Relaxed structures from a DFT study of a proton bound to O at the 180° domain wall on (100) in polar orthorhombic (Pca21) Hf0.5Zr0.5O2

They can include metastable forms and reference structures, such as a clean host or a free molecule. Learned potentials proposed many of the starting structures, and made any amorphous part.

The defect with the wall at one place (HHf32O128Zr32, charge +1), relaxed in r2SCAN+rVV10:
193
Lattice="5.0629 5.039 0 -5.0629 5.039 0 0.1845 -0.3159 42.0486" pbc="T T T"
O -1.266 3.88 0.129
O 3.797 3.88 0.129
O -3.845 6.122 0.474
O 1.218 6.122 0.474
Hf -0.173 2.443 1.15
Hf -0.173 7.482 1.15
Zr -2.664 4.796 1.457
Zr 2.399 4.796 1.457
O -1.008 5.895 2.126
O 4.054 5.895 2.126
O 1.112 3.429 2.484
O 1.112 8.468 2.484
O -1.41 3.458 2.741
O -1.41 8.497 2.741
O -3.476 5.821 3.207
O 1.587 5.821 3.207
Hf -0.168 4.815 3.77
Hf -0.168 9.854 3.77
Zr 2.38 2.437 4.084
Zr 2.38 7.476 4.084
O -0.885 1.438 4.695
O -0.885 6.477 4.695
O 1.114 3.824 5.129
O 1.114 8.863 5.129
O -1.406 3.827 5.352
O 3.657 3.828 5.352
O -3.411 6.513 5.874
O 1.652 6.513 5.874
Hf -0.151 2.476 6.392
Hf -0.151 7.515 6.392
Zr -2.674 4.822 6.712
Zr 2.388 4.822 6.712
O -0.855 5.834 7.296
O 4.208 5.834 7.296
O 1.119 3.461 7.775
O 1.119 8.5 7.775
O -1.396 3.457 7.973
O -1.396 8.496 7.973
O -3.385 5.811 8.516
O 1.679 5.81 8.516
Hf -0.144 4.832 9.011
Hf 4.918 4.832 9.01
Zr 2.39 2.48 9.338
Zr 2.391 7.518 9.338
O -0.836 1.483 9.917
O -0.836 6.523 9.916
O 1.124 3.858 10.408
O 1.124 8.897 10.407
O -1.394 3.863 10.595
O 3.669 3.863 10.595
O 1.687 6.556 11.149
O -3.376 6.556 11.15
Hf -0.137 2.501 11.633
Hf -0.137 7.542 11.631
Zr -2.67 4.844 11.958
Zr 2.396 4.845 11.96
O -0.833 0.815 12.542
O -0.834 5.856 12.539
O 1.124 3.483 13.039
O 1.123 8.524 13.037
O -1.39 3.482 13.219
O -1.391 8.517 13.222
O -3.365 5.828 13.781
O 1.693 5.829 13.776
Hf -0.139 4.862 14.245
Hf 4.927 4.858 14.258
Zr 2.4 2.5 14.583
Zr 2.397 7.546 14.582
O -0.818 1.516 15.169
O -0.831 6.546 15.169
O -3.929 3.887 15.661
O 1.124 3.882 15.662
O -1.387 3.895 15.847
O 3.676 3.895 15.843
O 1.696 1.546 16.43
O 1.692 6.583 16.394
Hf -0.129 2.548 16.878
Hf -0.126 7.566 16.88
Zr 2.366 4.85 17.182
Zr -2.652 4.866 17.209
O -0.859 0.878 17.8
O -0.811 5.894 17.813
O 1.123 3.493 18.308
O 1.113 8.56 18.293
O 3.653 3.512 18.449
O -1.374 3.542 18.487
O 1.734 5.843 18.997
O -3.333 5.819 19.084
Hf 4.834 4.895 19.443
Hf -0.105 4.907 19.543
Zr 2.494 7.498 19.825
Zr 2.428 2.554 19.888
H -3.292 4.862 20.221
O -0.798 1.54 20.444
O -0.817 6.593 20.465
O -3.735 4.117 20.811
O 1.227 3.975 20.918
O 3.795 3.957 21.11
O -1.287 3.95 21.155
O 1.638 6.652 21.549
O 1.685 1.566 21.605
Hf -0.006 2.638 22.202
Hf -0.051 7.653 22.201
Zr 2.474 4.99 22.517
Zr -2.53 4.986 22.587
O -1.166 1.301 23.152
O -1.113 6.34 23.208
O 1.371 3.531 23.543
O 1.359 8.579 23.493
O -1.119 3.768 23.791
O 3.927 3.778 23.762
O 1.458 5.99 24.119
O -3.588 5.993 24.159
Zr -2.212 2.31 24.842
Zr -2.213 7.382 24.865
Hf 0.286 9.709 25.139
Hf 0.29 4.673 25.156
O 3.701 5.755 25.742
O -1.358 5.764 25.753
O 1.565 8.373 26.141
O 1.566 3.336 26.172
O -0.945 3.345 26.407
O -0.944 8.388 26.403
O -3.979 5.737 26.83
O 1.101 5.749 26.821
Zr -2.205 4.72 27.46
Zr 2.863 4.721 27.471
Hf 0.322 2.34 27.784
Hf 0.322 7.378 27.78
O -1.471 6.404 28.311
O 3.592 6.404 28.311
O -3.49 3.714 28.799
O 1.574 3.719 28.807
O -0.938 3.723 29.024
O -0.937 8.762 29.022
O 1.047 1.337 29.49
O 1.045 6.375 29.486
Zr -2.207 2.366 30.088
Zr -2.205 7.403 30.089
Hf -4.74 4.711 30.409
Hf 0.323 4.709 30.41
O -1.486 5.702 30.915
O 3.577 5.701 30.913
O 1.577 3.354 31.446
O 1.577 8.394 31.444
O -0.94 3.355 31.649
O -0.939 8.394 31.649
O 1.031 0.696 32.128
O 1.033 5.737 32.126
Zr -2.204 4.735 32.709
Zr 2.859 4.735 32.708
Hf 0.33 2.38 33.034
Hf 0.33 7.418 33.034
O -1.486 1.399 33.541
O -1.486 6.438 33.541
O -3.482 3.752 34.072
O 1.581 3.753 34.073
O -0.934 3.751 34.279
O 4.129 3.751 34.279
O 1.045 1.376 34.753
O 1.045 6.415 34.752
Zr -2.202 2.389 35.334
Zr -2.202 7.428 35.334
Hf -4.726 4.736 35.654
Hf 0.337 4.736 35.654
O -1.463 5.74 36.18
O 3.6 5.74 36.18
O -3.471 3.386 36.696
O 1.592 3.386 36.697
O -0.928 3.388 36.923
O -0.928 8.427 36.923
O 1.073 0.736 37.356
O 1.073 5.775 37.356
Zr -2.193 4.775 37.962
Zr 2.869 4.775 37.962
Hf 0.355 2.397 38.276
Hf 0.355 7.436 38.276
O -1.399 1.39 38.846
O -1.399 6.429 38.846
O -3.466 3.754 39.309
O 1.597 3.754 39.309
O -0.926 3.784 39.567
O 4.137 3.784 39.567
O 1.195 1.317 39.926
O 1.195 6.356 39.926
Zr -2.212 2.416 40.59
Zr 2.851 2.416 40.59
Hf -4.704 4.769 40.896
Hf 0.359 4.769 40.896
O -1.032 1.089 41.579
O -1.032 6.128 41.579
O 1.452 3.332 41.922
O 1.452 8.371 41.922

The defect with the wall at one place (HHf32O128Zr32, charge +1), relaxed in r2SCAN+rVV10:
193
Lattice="5.0629 5.039 0 -5.0629 5.039 0 0.1845 -0.3159 42.0486" pbc="T T T"
O -1.268 3.879 0.127
O 3.794 3.879 0.127
O -3.848 6.108 0.487
O 1.215 6.108 0.487
Hf -0.194 2.414 1.145
Hf -0.195 7.453 1.145
Zr -2.682 4.756 1.462
Zr 2.381 4.756 1.462
O -1.018 5.853 2.126
O 4.045 5.853 2.126
O 1.101 3.371 2.486
O 1.101 8.41 2.486
O -1.427 3.406 2.736
O -1.428 8.445 2.736
O -3.49 5.754 3.216
O 1.573 5.754 3.216
Hf -0.178 4.743 3.769
Hf -0.178 9.782 3.769
Zr 2.371 2.368 4.083
Zr 2.371 7.406 4.083
O -0.902 1.356 4.696
O -0.902 6.395 4.696
O 1.098 3.736 5.131
O 1.098 8.774 5.131
O -1.416 3.739 5.352
O 3.647 3.739 5.352
O -3.419 6.418 5.874
O 1.644 6.418 5.874
Hf -0.165 2.37 6.392
Hf -0.165 7.408 6.392
Zr -2.69 4.721 6.711
Zr 2.373 4.721 6.711
O -0.861 5.718 7.297
O 4.201 5.718 7.297
O 1.11 3.34 7.774
O 1.11 8.379 7.774
O -1.409 3.335 7.971
O -1.41 8.374 7.971
O -3.399 5.682 8.517
O 1.664 5.681 8.517
Hf -0.153 4.692 9.01
Hf -0.153 9.731 9.009
Zr 2.382 2.346 9.336
Zr 2.382 7.384 9.336
O -0.851 1.335 9.916
O -0.851 6.375 9.915
O 1.11 3.704 10.409
O 1.11 8.743 10.408
O -1.403 3.709 10.595
O 3.661 3.709 10.594
O -3.382 6.395 11.15
O 1.681 6.395 11.149
Hf -0.15 2.328 11.631
Hf -0.15 7.369 11.63
Zr -2.682 4.678 11.957
Zr 2.383 4.678 11.959
O -0.837 5.673 12.538
O 4.227 5.672 12.541
O 1.117 3.296 13.038
O 1.116 8.336 13.036
O -1.402 3.293 13.215
O -1.402 8.329 13.217
O -3.374 5.632 13.784
O 1.683 5.633 13.779
Hf -0.145 4.655 14.243
Hf -0.143 9.69 14.256
Zr 2.394 2.303 14.58
Zr 2.391 7.347 14.579
O -0.827 1.305 15.164
O -0.839 6.337 15.163
O 1.112 3.661 15.665
O 1.122 8.706 15.663
O -1.395 3.675 15.842
O 3.668 3.676 15.839
O -3.365 6.359 16.433
O 1.696 6.361 16.399
Hf -0.14 2.305 16.876
Hf -0.136 7.325 16.877
Zr -2.66 4.633 17.206
Zr 2.359 4.621 17.183
O -0.797 5.631 17.797
O 4.22 5.654 17.788
O 1.119 3.237 18.309
O 1.108 8.308 18.295
O -1.421 8.287 18.433
O -1.385 3.277 18.471
O 1.744 5.574 19.02
O -3.316 5.554 19.101
Hf 4.823 4.614 19.445
Hf -0.11 4.62 19.536
Zr 2.481 7.256 19.825
Zr 2.424 2.307 19.883
H -3.294 4.627 20.181
O -0.781 1.276 20.417
O -0.783 6.325 20.429
O -3.743 3.875 20.801
O 1.205 3.694 20.927
O -1.305 3.645 21.137
O 3.777 3.654 21.091
O -3.292 6.376 21.647
O 1.71 6.415 21.601
Hf -0.057 2.292 22.193
Hf -0.106 7.279 22.203
Zr 2.454 4.68 22.511
Zr -2.573 4.674 22.575
O -0.821 5.684 23.118
O 4.221 5.684 23.076
O 1.201 3.291 23.539
O 1.19 8.332 23.477
O -1.306 3.29 23.792
O -1.325 8.316 23.753
O -3.455 5.704 24.186
O 1.616 5.709 24.155
Hf -0.033 9.627 24.816
Hf -0.005 4.59 24.862
Zr 2.481 7.288 25.143
Zr 2.472 2.257 25.155
O -1.191 5.923 25.78
O 3.874 5.921 25.776
O -3.687 3.708 26.136
O 1.385 3.714 26.168
O -1.112 3.459 26.415
O -1.115 8.498 26.397
O 1.433 6.272 26.749
O 1.437 1.244 26.763
Zr -2.217 4.916 27.464
Zr 2.852 4.914 27.466
Hf 0.29 2.571 27.785
Hf 0.289 7.607 27.769
O -1.365 1.479 28.367
O -1.364 6.517 28.366
O -3.498 3.902 28.78
O 1.568 3.906 28.791
O -0.949 3.891 29.038
O 4.117 3.89 29.029
O 1.091 1.493 29.459
O 1.089 6.532 29.452
Zr -2.203 2.511 30.085
Zr 2.864 2.513 30.085
Hf -4.738 4.889 30.402
Hf 0.326 4.89 30.403
O -1.465 5.869 30.939
O 3.597 5.867 30.937
O -3.487 3.512 31.426
O 1.577 3.51 31.43
O -0.935 3.506 31.653
O -0.934 8.544 31.651
O 1.053 0.849 32.114
O 1.056 5.891 32.112
Zr -2.203 4.861 32.709
Zr 2.861 4.86 32.709
Hf 0.328 2.513 33.029
Hf 0.329 7.552 33.029
O -1.472 1.514 33.547
O -1.471 6.553 33.547
O -3.479 3.863 34.067
O 1.584 3.864 34.068
O -0.935 3.863 34.282
O 4.128 3.863 34.281
O 1.049 1.479 34.746
O 1.048 6.518 34.746
Zr -2.195 2.48 35.333
Zr 2.867 2.48 35.333
Hf -4.72 4.835 35.651
Hf 0.342 4.835 35.651
O -1.46 5.828 36.183
O 3.604 5.828 36.183
O -3.47 3.468 36.692
O 1.593 3.468 36.693
O -0.922 3.468 36.922
O -0.922 8.507 36.922
O 1.083 0.811 37.353
O 1.083 5.85 37.353
Zr -2.193 4.837 37.961
Zr 2.87 4.837 37.961
Hf 0.356 2.461 38.274
Hf 0.356 7.5 38.274
O -1.391 1.447 38.839
O -1.391 6.486 38.839
O -3.458 3.795 39.312
O 1.605 3.795 39.312
O -0.923 3.832 39.565
O 4.14 3.832 39.565
O 1.198 1.349 39.926
O 1.198 6.388 39.926
Zr -2.202 2.446 40.582
Zr 2.861 2.446 40.582
Hf -4.691 4.788 40.898
Hf 0.372 4.788 40.898
O -1.036 1.095 41.566
O -1.036 6.134 41.566
O 1.445 3.324 41.923
O 1.445 8.363 41.923

The defect with the wall at one place (HHf32O128Zr32, charge +1), relaxed in r2SCAN+rVV10:
193
Lattice="5.0629 5.039 0 -5.0629 5.039 0 0.1845 -0.3159 42.0486" pbc="T T T"
O -1.274 3.878 0.13
O 3.789 3.878 0.131
O -3.85 6.123 0.473
O 1.213 6.123 0.473
Hf -0.176 2.445 1.148
Hf -0.176 7.484 1.148
Zr -2.666 4.8 1.451
Zr 2.397 4.8 1.451
O -1.012 5.9 2.13
O 4.051 5.9 2.13
O 1.112 3.434 2.483
O 1.112 8.473 2.483
O -1.41 3.462 2.742
O -1.41 8.501 2.742
O -3.477 5.827 3.207
O 1.586 5.827 3.207
Hf -0.167 4.819 3.767
Hf -0.167 9.858 3.767
Zr 2.383 2.441 4.08
Zr 2.383 7.48 4.08
O -0.883 1.442 4.699
O -0.882 6.48 4.699
O 1.118 3.828 5.129
O 1.118 8.867 5.129
O -1.401 3.832 5.353
O 3.662 3.832 5.354
O -3.407 6.517 5.876
O 1.656 6.517 5.876
Hf -0.145 2.481 6.389
Hf -0.145 7.52 6.389
Zr -2.668 4.827 6.709
Zr 2.395 4.828 6.71
O -0.848 5.84 7.3
O 4.215 5.84 7.3
O 1.127 3.467 7.776
O 1.127 8.507 7.775
O -1.388 3.463 7.974
O -1.388 8.502 7.975
O -3.375 5.817 8.519
O 1.687 5.817 8.519
Hf -0.135 4.839 9.009
Hf 4.928 4.839 9.009
Zr 2.4 2.486 9.336
Zr 2.401 7.525 9.336
O -0.824 1.491 9.921
O -0.825 6.53 9.919
O 1.135 3.865 10.411
O 1.135 8.904 10.407
O -1.383 3.872 10.594
O 3.681 3.871 10.596
O -3.362 6.566 11.156
O 1.701 6.563 11.155
Hf -0.125 2.51 11.631
Hf -0.124 7.55 11.63
Zr 2.409 4.848 11.957
Zr -2.653 4.855 11.958
O -0.819 0.824 12.545
O -0.814 5.862 12.541
O 1.138 3.49 13.047
O 1.138 8.534 13.034
O -1.374 3.489 13.214
O -1.379 8.525 13.226
O -3.343 5.84 13.795
O 1.713 5.83 13.782
Hf -0.119 4.87 14.246
Hf 4.941 4.869 14.255
Zr 2.415 2.519 14.595
Zr 2.417 7.545 14.568
O -0.794 1.526 15.171
O -0.809 6.562 15.17
O -3.91 3.891 15.646
O 1.145 3.901 15.686
O -1.365 3.896 15.82
O 3.695 3.909 15.85
O 1.732 6.616 16.411
O 1.72 1.561 16.463
Hf -0.118 2.546 16.895
Hf -0.109 7.588 16.889
Zr -2.618 4.85 17.141
Zr 2.402 4.886 17.204
O -0.786 0.862 17.801
O -0.781 5.89 17.77
O 1.135 3.503 18.339
O 1.13 8.617 18.288
O 3.67 3.534 18.465
O -1.386 3.556 18.462
O 1.741 5.866 19.024
O -3.258 5.857 19.095
Hf -0.124 4.945 19.526
Hf 4.851 4.892 19.529
H -2.935 5.296 19.823
Zr 2.408 2.717 19.935
Zr 2.416 7.592 19.859
O -0.794 1.596 20.404
O -0.813 6.652 20.404
O -3.91 4.019 20.883
O 1.137 4.029 20.963
O -1.384 3.981 21.082
O 3.68 3.986 21.095
O 1.716 1.639 21.616
O 1.712 6.694 21.64
Hf -0.122 2.631 22.18
Hf -0.105 7.652 22.181
Zr -2.642 4.967 22.539
Zr 2.405 4.988 22.551
O -0.822 0.948 23.049
O -0.812 5.983 23.05
O 1.15 8.637 23.537
O 1.148 3.591 23.553
O -1.363 3.621 23.742
O 3.701 3.621 23.738
O -3.369 5.969 24.235
O 1.686 5.972 24.243
Hf -0.11 4.983 24.829
Hf 4.957 4.988 24.818
Zr 2.424 2.615 25.15
Zr -2.638 2.615 25.156
O -0.859 1.608 25.702
O -0.859 6.646 25.703
O -3.891 4.004 26.156
O 1.172 4.005 26.162
O -1.343 4.003 26.395
O 3.72 4.005 26.391
O 1.586 1.577 26.801
O 1.587 6.617 26.804
Hf -0.06 7.718 27.449
Hf -0.058 2.677 27.452
Zr -2.626 5.016 27.773
Zr 2.438 5.014 27.773
O -1.216 1.341 28.404
O -1.216 6.381 28.403
O 1.345 3.547 28.784
O 1.344 8.587 28.782
O -1.15 3.806 29.03
O 3.913 3.806 29.03
O -3.654 6.018 29.39
O 1.41 6.017 29.39
Zr -2.242 2.343 30.081
Zr -2.241 7.382 30.082
Hf 0.261 4.682 30.396
Hf 0.261 9.721 30.396
O -1.389 5.78 30.996
O 3.674 5.78 30.996
O 1.539 3.347 31.412
O 1.539 8.386 31.412
O -0.974 3.363 31.662
O -0.974 8.402 31.662
O 1.067 0.717 32.083
O 1.067 5.755 32.084
Zr -2.228 4.74 32.704
Zr 2.835 4.74 32.704
Hf 0.303 2.359 33.021
Hf 0.303 7.398 33.021
O -1.481 1.374 33.573
O -1.481 6.413 33.573
O -3.509 3.732 34.051
O 1.554 3.732 34.052
O -0.959 3.739 34.287
O 4.104 3.739 34.286
O 1.043 1.352 34.733
O 1.043 6.391 34.734
Zr -2.223 2.381 35.332
Zr -2.223 7.42 35.332
Hf -4.749 4.729 35.645
Hf 0.314 4.729 35.645
O -1.47 5.742 36.192
O 3.593 5.742 36.192
O -3.494 3.386 36.687
O 1.568 3.386 36.688
O -0.951 3.384 36.928
O -0.951 8.423 36.928
O 1.063 0.738 37.348
O 1.063 5.777 37.348
Zr -2.211 4.774 37.96
Zr 2.851 4.774 37.96
Hf 0.338 2.393 38.271
Hf 0.338 7.432 38.271
O -1.407 1.381 38.854
O -1.407 6.42 38.854
O -3.483 3.745 39.305
O 1.58 3.745 39.305
O -0.942 3.779 39.57
O 4.121 3.779 39.57
O 1.186 1.31 39.923
O 1.185 6.349 39.923
Zr -2.224 2.41 40.588
Zr 2.839 2.41 40.588
Hf -4.716 4.766 40.891
Hf 0.347 4.766 40.891
O -1.04 1.087 41.584
O -1.04 6.126 41.584
O 1.443 3.334 41.919
O 1.443 8.373 41.919
